Relaxed structures from a DFT study of interstitial F in amorphous In-Zn oxide (In:Zn = 2:1)

They can include metastable forms and reference structures, such as a clean host or a free molecule. Learned potentials proposed many of the starting structures, and made any amorphous part.

A periodic cell (FIn48O96Zn24, charge -1), relaxed in r2SCAN:
169
Lattice="13.0828 0 0 0 13.0828 0 0 0 13.0828" pbc="T T T"
Zn 9.715 3.677 0.162
O 6.097 7.761 0.243
O 5.226 11.48 0.339
O 10.51 1.83 0.469
O 0.094 7.827 0.585
O 0.327 2.966 0.692
O 7.885 12.767 0.753
O 3.106 9.07 0.89
O 11.027 4.953 0.95
O 8.12 9.694 0.966
O 2.295 0.134 1.055
O 5.205 1.454 1.064
O 3.069 3.228 1.06
O 10.346 7.839 1.122
O 0.412 11.051 1.076
O 8.121 2.968 1.151
O 10.677 10.766 1.16
O 5.353 5.202 1.354
Zn 4.216 12.787 1.466
Zn 1.693 1.841 1.671
O 8.054 6.332 1.677
O 1.192 5.413 1.913
In 6.64 10.917 1.869
In 7.115 1.198 2.024
In 3.316 5.339 2.057
In 7.167 4.457 2.231
In 12.696 4.081 2.349
In 5.886 7.304 2.261
Zn 10.202 1.631 2.37
Zn 0.388 7.242 2.429
Zn 1.806 11.794 2.357
In 10.09 6.198 2.483
In 9.683 9.403 2.463
In 12.016 11.515 2.479
Zn 4.456 2.563 2.566
O 3.559 11.238 2.886
O 5.998 12.622 2.923
O 3.91 7.125 2.999
In 3.177 9.11 3.05
O 6.107 9.251 3.096
O 11.152 3.083 3.174
O 11.1 0.097 3.326
O 6.303 2.818 3.396
O 12.108 6.041 3.421
O 1.112 8.705 3.408
F 3.609 1.02 3.54
O 0.909 2.259 3.465
O 8.625 1.162 3.619
O 8.475 10.846 3.598
O 3.577 3.958 3.717
O 9.013 4.849 3.817
O 6.314 5.794 3.835
O 0.493 11.982 3.826
O 9.33 7.81 3.935
O 11.321 9.939 3.903
In 12.836 0.807 4.494
Zn 0.228 9.975 4.502
In 4.591 12.326 4.479
In 9.471 12.439 4.526
Zn 2.246 2.92 4.801
In 7.997 6.428 4.808
In 7.137 9.776 4.886
In 10.259 3.581 4.952
In 4.996 4.679 4.999
In 7.28 1.953 5.141
O 3.517 9.23 5.127
Zn 10.488 8.79 5.304
In 12.904 5.993 5.362
O 11.416 1.913 5.657
O 5.824 11.084 5.734
O 5.67 0.891 5.849
O 1.069 4.209 5.777
O 6.626 7.893 5.791
O 3.054 12.104 5.821
O 6.283 3.675 6.247
In 4.514 7.825 6.205
O 8.881 2.728 6.337
O 11.487 4.664 6.279
O 11.562 7.57 6.335
O 8.856 9.511 6.321
O 10.829 12.135 6.296
O 8.32 12.952 6.268
O 3.164 2.284 6.405
O 4.042 5.84 6.401
O 0.509 10.27 6.382
O 0.502 0.689 6.523
O 1.212 6.914 6.537
O 8.552 5.962 6.73
In 2.661 10.29 6.762
In 12.835 2.936 6.96
Zn 12.674 11.932 7.057
In 2.513 0.437 7.179
In 10.095 1.035 7.161
Zn 0.1 8.419 7.17
In 6.277 12.48 7.206
In 5.013 2.374 7.514
In 2.234 5.278 7.456
In 8.002 7.938 7.529
In 9.288 11.205 7.617
In 7.875 4.142 7.738
In 10.739 6.034 7.736
O 3.653 8.765 7.825
O 4.614 0.332 8.286
O 11.564 1.95 8.434
O 0.926 3.787 8.52
O 7.313 11.305 8.549
O 2.477 11.482 8.55
O 3.846 3.822 8.602
O 6.862 2.499 8.653
O 6.406 8.271 8.746
O 9.793 4.361 8.75
O 9.645 12.948 8.847
O 9.444 7.231 8.867
O 0.617 8.905 8.901
O 12.682 12.113 9.021
O 12.345 6.05 9.052
O 10.246 10.075 9.061
O 1.962 1.002 9.242
Zn 2.354 2.837 9.438
O 2.513 6.265 9.4
O 7.29 5.118 9.67
In 12.97 1.006 9.794
In 3.705 8.15 9.775
Zn 10.516 2.965 9.887
Zn 12.862 4.472 10.017
In 1.158 10.573 9.958
In 3.526 12.728 10.007
In 6.728 9.928 10.101
Zn 6.788 6.924 10.151
In 0.604 7.264 10.182
Zn 8.29 12.849 10.191
In 4.003 4.931 10.352
Zn 9.147 5.359 10.381
In 10.057 8.407 10.431
In 11.112 11.486 10.363
O 4.715 9.858 10.612
In 7.101 3.088 10.669
O 12.192 2.861 10.838
O 4.948 6.718 10.8
O 7.87 8.364 11.05
O 2.135 8.563 11.177
O 2.666 3.475 11.287
O 9.167 3.472 11.323
O 11.997 8.027 11.268
O 7.395 11.457 11.343
O 4.598 0.656 11.44
O 7.479 1.155 11.384
O 2.501 11.532 11.448
O 12.847 10.868 11.458
O 5.411 3.858 11.601
O 9.938 12.714 11.582
O 0.238 5.553 11.665
O 0.103 0.553 11.784
O 9.663 6.52 11.804
O 10.277 9.929 11.815
Zn 6.205 12.837 12.214
In 4.204 2.399 12.509
In 3.842 10.201 12.458
Zn 9.032 1.101 12.559
Zn 12.209 1.94 12.625
In 11.64 6.515 12.708
Zn 1.036 12.238 12.66
Zn 5.008 6.268 12.754
In 9.017 11.219 12.816
In 1.566 4.445 12.851
In 12.143 9.595 12.941
O 3.016 6.046 13.017
Zn 2.005 7.776 13.025
In 8.23 7.706 13.074

A periodic cell (FIn48O96Zn24, charge -1), relaxed in HSE06:
169
Lattice="13.0828 0 0 0 13.0828 0 0 0 13.0828" pbc="T T T"
In 8.233 7.701 0.005
Zn 9.701 3.672 0.159
O 6.116 7.734 0.267
O 5.219 11.478 0.34
O 10.511 1.836 0.462
O 0.066 7.842 0.59
O 0.333 2.986 0.684
O 7.899 12.788 0.735
O 3.098 9.095 0.885
O 11.02 4.971 0.953
O 8.113 9.706 0.97
O 2.291 0.13 1.058
O 5.218 1.458 1.053
O 3.079 3.223 1.051
O 10.307 7.833 1.139
O 0.38 11.069 1.068
O 8.124 2.969 1.172
O 10.669 10.755 1.167
O 5.345 5.191 1.369
Zn 4.216 12.799 1.462
Zn 1.693 1.851 1.671
O 8.052 6.309 1.684
O 1.191 5.407 1.926
In 6.611 10.887 1.857
In 7.116 1.186 2.024
In 3.312 5.341 2.066
In 7.157 4.452 2.227
In 12.669 4.104 2.313
In 5.895 7.29 2.274
Zn 1.797 11.79 2.347
Zn 10.21 1.637 2.374
Zn 0.375 7.249 2.432
In 10.077 6.2 2.491
In 9.675 9.405 2.467
In 11.998 11.51 2.483
Zn 4.47 2.574 2.563
O 3.544 11.214 2.901
O 5.999 12.593 2.902
O 3.919 7.132 2.974
In 3.173 9.097 3.062
O 6.143 9.233 3.099
O 11.169 3.088 3.181
O 11.095 0.09 3.336
O 6.319 2.809 3.381
O 12.104 6.044 3.429
O 1.125 8.705 3.407
F 3.656 1 3.523
O 0.923 2.227 3.474
O 8.613 1.151 3.622
O 8.502 10.836 3.623
O 3.595 3.972 3.725
O 9.038 4.862 3.841
O 6.325 5.792 3.847
O 0.477 11.98 3.814
O 9.312 7.813 3.939
O 11.333 9.919 3.89
In 12.838 0.803 4.492
Zn 0.233 9.982 4.497
In 4.6 12.293 4.464
In 9.464 12.444 4.532
Zn 2.245 2.933 4.8
In 8.002 6.424 4.817
In 7.159 9.771 4.888
In 10.274 3.58 4.957
In 4.99 4.711 5.014
In 7.28 1.978 5.13
O 3.527 9.212 5.146
Zn 10.482 8.785 5.301
In 12.885 5.979 5.368
O 11.43 1.916 5.659
O 5.854 11.092 5.714
O 1.059 4.205 5.784
O 6.634 7.902 5.801
O 3.103 12.097 5.845
O 5.709 0.9 5.863
O 6.278 3.689 6.234
In 4.541 7.846 6.248
O 8.884 2.723 6.321
O 11.482 4.664 6.29
O 11.555 7.561 6.339
O 8.859 9.516 6.339
O 10.832 12.137 6.3
O 8.338 12.923 6.278
O 3.181 2.272 6.394
O 4.031 5.869 6.4
O 0.532 10.263 6.382
O 0.517 0.677 6.506
O 1.189 6.895 6.53
O 8.537 5.97 6.738
In 2.672 10.29 6.768
In 12.837 2.938 6.96
In 10.106 1.028 7.149
Zn 12.68 11.93 7.056
In 2.523 0.445 7.16
Zn 0.106 8.413 7.168
In 6.276 12.476 7.197
In 5.024 2.371 7.501
In 2.223 5.296 7.455
In 8.025 7.942 7.532
In 9.277 11.224 7.624
In 7.879 4.15 7.733
In 10.751 6.037 7.752
O 3.66 8.775 7.851
O 4.613 0.336 8.283
O 11.577 1.943 8.419
O 0.932 3.795 8.506
O 6.86 2.53 8.641
O 3.857 3.812 8.592
O 7.296 11.322 8.558
O 2.471 11.485 8.551
O 9.792 4.367 8.741
O 6.442 8.285 8.742
O 9.636 12.969 8.834
O 9.466 7.246 8.865
O 0.606 8.906 8.908
O 12.669 12.113 9.028
O 12.35 6.048 9.062
O 10.202 10.097 9.087
O 1.95 1.012 9.223
Zn 2.356 2.847 9.427
O 2.515 6.254 9.392
O 7.295 5.128 9.665
In 12.965 1.001 9.784
In 3.68 8.132 9.793
Zn 10.516 2.969 9.872
In 1.146 10.58 9.941
Zn 12.892 4.475 10.026
In 3.501 12.754 9.994
Zn 6.774 6.933 10.148
In 6.723 9.926 10.106
In 0.581 7.273 10.188
Zn 8.282 12.838 10.184
In 4.019 4.915 10.327
Zn 9.141 5.36 10.384
In 10.038 8.414 10.444
In 11.111 11.476 10.37
O 4.726 9.793 10.648
In 7.11 3.088 10.652
O 12.193 2.857 10.815
O 4.935 6.697 10.798
O 7.865 8.365 11.066
O 2.112 8.531 11.172
O 2.675 3.494 11.284
O 9.16 3.48 11.312
O 11.977 8.023 11.27
O 7.384 11.447 11.346
O 4.569 0.651 11.444
O 7.48 1.161 11.364
O 12.845 10.854 11.442
O 2.502 11.523 11.425
O 5.414 3.834 11.572
O 9.927 12.69 11.573
O 0.236 5.56 11.683
O 0.09 0.549 11.766
O 9.657 6.526 11.813
O 10.279 9.926 11.829
Zn 6.204 12.847 12.205
In 4.215 2.404 12.504
In 3.837 10.215 12.455
Zn 9.029 1.074 12.565
Zn 12.216 1.953 12.61
Zn 1.034 12.241 12.648
In 11.63 6.527 12.709
Zn 4.991 6.279 12.766
In 9.006 11.21 12.812
In 1.579 4.456 12.85
In 12.139 9.609 12.938
Zn 1.996 7.792 13.034
O 3.007 6.053 13.05
